Relaxed structures: P63/mmc LaSeF(10-12) on R-3m Sb2Te3(0001)

2 cells of LaSeF(10-12) on 6 of Sb2Te3(0001), with [1-210] along [1-210]; the film is strained by +1.8% and +1.5% in the plane and −1.2% along its normal. The learned potential PET-MAD placed the film on the substrate, for up to three pairs of terminations. DFT then relaxed up to 6 Å on each side of the interface, with the rest of the substrate held and the rest of the film rigid, and the same atoms of each slab alone.

The interface (28 F, 28 La, 36 Sb, 28 Se and 54 Te atoms), relaxed in r2SCAN+rVV10:
174
Lattice="4.2821 0 0 0 22.2503 0 0 0 61.44" pbc="T T F"
Te 0.005 0 6.696
Te 2.146 3.709 6.696
Te 0.005 7.417 6.696
Te 2.146 11.125 6.696
Te 0.005 14.834 6.696
Te 2.146 18.542 6.696
Sb 2.145 1.239 8.388
Sb 0.004 4.948 8.388
Sb 2.145 8.656 8.388
Sb 0.004 12.364 8.388
Sb 2.145 16.073 8.388
Sb 0.004 19.781 8.388
Te 0.002 2.474 10.36
Te 2.143 6.183 10.36
Te 0.002 9.891 10.36
Te 2.143 13.6 10.36
Te 0.002 17.308 10.36
Te 2.143 21.016 10.36
Sb 0 0 12.327
Sb 2.141 3.708 12.327
Sb 0 7.417 12.327
Sb 2.141 11.125 12.327
Sb 0 14.834 12.327
Sb 2.141 18.542 12.327
Te 2.141 1.236 14.028
Te 0 4.944 14.028
Te 2.141 8.653 14.028
Te 0 12.361 14.028
Te 2.141 16.07 14.028
Te 0 19.778 14.028
Te 0 2.472 17.057
Te 2.141 6.181 17.057
Te 0 9.889 17.057
Te 2.141 13.597 17.057
Te 0 17.306 17.057
Te 2.141 21.014 17.057
Sb 0 0 18.758
Sb 2.141 3.708 18.758
Sb 0 7.417 18.758
Sb 2.141 11.125 18.758
Sb 0 14.834 18.758
Sb 2.141 18.542 18.758
Te 2.141 1.236 20.732
Te 0 4.944 20.732
Te 2.141 8.653 20.732
Te 0 12.361 20.732
Te 2.141 16.07 20.732
Te 0 19.778 20.732
Sb 0 2.472 22.706
Sb 2.141 6.181 22.706
Sb 0 9.889 22.706
Sb 2.141 13.597 22.706
Sb 0 17.306 22.706
Sb 2.141 21.014 22.706
Te 0 0 24.407
Te 2.141 3.708 24.407
Te 0 7.417 24.407
Te 2.141 11.125 24.407
Te 0 14.834 24.407
Te 2.141 18.542 24.407
Te 2.141 1.236 27.436
Te 0 4.944 27.436
Te 2.141 8.653 27.436
Te 0 12.361 27.436
Te 2.141 16.07 27.436
Te 0 19.778 27.436
Sb 0 2.472 29.137
Sb 2.141 6.181 29.137
Sb 0 9.889 29.137
Sb 2.141 13.597 29.137
Sb 0 17.306 29.137
Sb 2.141 21.014 29.137
Te 2.132 3.707 31.068
Te 0.005 7.446 31.073
Te 2.155 11.162 31.123
Te 4.269 22.236 31.073
Te 0.011 14.835 31.216
Te 2.14 18.53 31.183
Sb 4.257 4.868 32.962
Sb 2.17 16.066 33.049
Sb 2.133 1.175 33.06
Sb 2.147 8.763 33.093
Sb 4.275 19.871 33.186
Sb 0.014 12.289 33.278
Te 2.122 6.179 34.619
Te 4.257 2.471 34.713
Te 0.023 17.402 34.849
Te 0.008 9.823 34.918
Te 2.165 13.563 34.903
Te 2.138 21.105 34.903
F 0.141 11.899 37.435
F 0.168 0.737 37.476
La 2.283 17.155 37.819
La 2.306 6.011 37.938
Se 0.17 3.811 38.032
Se 0.14 14.946 37.974
Se 2.292 9.229 38.058
Se 2.299 20.316 38.137
F 0.161 6.945 38.338
La 2.285 12.334 38.391
F 0.148 18.045 38.377
La 2.307 1.176 38.451
F 2.304 2.887 40.222
La 0.154 8.635 40.195
F 2.288 14.024 40.194
La 0.156 19.686 40.243
Se 0.16 0.559 40.704
Se 0.15 11.703 40.691
Se 2.293 17.235 40.745
Se 2.299 6.141 40.8
La 0.149 14.821 41.139
La 0.161 3.691 41.17
F 2.295 9.348 41.192
F 2.298 20.454 41.218
F 0.155 5.353 42.963
La 2.295 10.928 42.976
F 0.155 16.478 42.963
La 2.295 22.053 42.976
Se 2.297 2.987 43.419
Se 0.156 8.549 43.42
Se 2.297 14.112 43.419
Se 0.156 19.674 43.42
F 0.154 0.616 43.87
La 2.299 6.169 43.859
F 0.154 11.741 43.87
La 2.299 17.294 43.859
La 0.154 2.259 45.665
F 2.296 7.808 45.652
La 0.154 13.384 45.665
F 2.296 18.933 45.652
Se 0.156 5.442 46.109
Se 2.297 11.005 46.109
Se 0.156 16.568 46.109
Se 2.297 22.13 46.109
La 0.157 8.625 46.548
La 0.157 19.75 46.548
F 2.295 3.071 46.559
F 2.295 14.196 46.559
F 0.155 10.264 48.342
F 0.155 21.389 48.342
La 2.295 4.715 48.355
La 2.295 15.84 48.355
Se 0.156 2.335 48.799
Se 2.297 7.898 48.798
Se 0.156 13.46 48.799
Se 2.297 19.023 48.798
F 0.154 5.527 49.249
La 2.299 11.081 49.238
F 0.154 16.652 49.249
La 2.299 22.206 49.238
F 2.298 1.544 50.98
F 2.298 12.669 50.98
La 0.156 7.204 51.088
La 0.156 18.329 51.088
Se 2.291 4.763 51.436
Se 2.291 15.888 51.436
Se 0.155 10.3 51.506
Se 0.155 21.425 51.506
La 0.16 2.231 52.016
F 2.296 7.985 52.034
La 0.16 13.357 52.016
F 2.296 19.11 52.034
La 2.293 9.758 53.812
La 2.293 20.883 53.812
F 0.155 3.937 53.854
F 0.155 15.062 53.854
Se 2.297 1.682 54.094
Se 2.297 12.807 54.094
La 2.297 4.873 54.26
Se 0.151 7.02 54.282
La 2.297 15.999 54.26
Se 0.151 18.145 54.282
F 0.154 10.11 54.736
F 0.154 21.235 54.736

The strained slab of P63/mmc LaSeF(10-12) alone (28 F, 28 La and 28 Se atoms), relaxed in r2SCAN+rVV10:
84
Lattice="4.2821 0 0 0 22.2503 0 0 0 30.72" pbc="T T F"
F 0.158 0.835 6.71
F 0.157 11.959 6.71
Se 0.154 3.908 7.2
La 2.296 6.075 7.197
Se 0.155 15.033 7.2
La 2.297 17.201 7.197
Se 2.296 9.256 7.372
Se 2.297 20.38 7.372
F 0.155 7.007 7.574
F 0.156 18.132 7.576
La 2.3 1.19 7.667
La 2.299 12.316 7.667
F 2.296 2.94 9.44
F 2.296 14.065 9.44
La 0.154 8.67 9.465
La 0.155 19.795 9.465
Se 0.155 0.623 9.956
Se 2.296 6.168 10.028
Se 0.155 11.749 9.956
Se 2.296 17.293 10.029
La 0.155 3.729 10.398
La 0.155 14.855 10.398
F 2.296 9.388 10.477
F 2.296 20.513 10.477
F 0.154 5.398 12.218
La 2.294 10.973 12.231
F 0.154 16.523 12.218
La 2.294 22.099 12.231
Se 2.296 3.032 12.675
Se 0.155 8.594 12.675
Se 2.296 14.157 12.675
Se 0.155 19.719 12.675
F 0.154 0.661 13.125
La 2.298 6.215 13.114
F 0.154 11.786 13.125
La 2.298 17.34 13.114
La 0.153 2.304 14.92
F 2.295 7.854 14.908
La 0.153 13.429 14.92
F 2.295 18.979 14.908
Se 0.155 5.488 15.364
Se 2.296 11.05 15.364
Se 0.155 16.613 15.364
Se 2.296 22.175 15.364
F 2.295 3.116 15.815
La 0.157 8.67 15.803
F 2.295 14.242 15.815
La 0.157 19.795 15.803
La 2.294 4.76 17.61
F 0.154 10.309 17.597
La 2.294 15.885 17.61
F 0.154 21.434 17.597
Se 0.155 2.38 18.054
Se 2.296 7.943 18.054
Se 0.155 13.505 18.054
Se 2.296 19.069 18.054
La 2.298 0.001 18.493
F 0.154 5.572 18.504
La 2.298 11.126 18.493
F 0.154 16.697 18.504
F 2.298 1.589 20.235
F 2.298 12.714 20.235
La 0.156 7.249 20.343
La 0.156 18.374 20.343
Se 2.29 4.808 20.691
Se 2.29 15.933 20.691
Se 0.154 10.345 20.762
Se 0.154 21.471 20.762
La 0.159 2.277 21.271
F 2.296 8.03 21.29
La 0.159 13.402 21.271
F 2.296 19.155 21.29
F 0.154 3.982 23.109
La 2.292 9.803 23.067
F 0.154 15.108 23.109
La 2.292 20.928 23.067
Se 2.297 1.727 23.349
Se 2.297 12.852 23.349
La 2.296 4.919 23.515
Se 0.151 7.066 23.538
La 2.296 16.044 23.515
Se 0.151 18.191 23.538
F 0.154 10.155 23.991
F 0.154 21.28 23.991
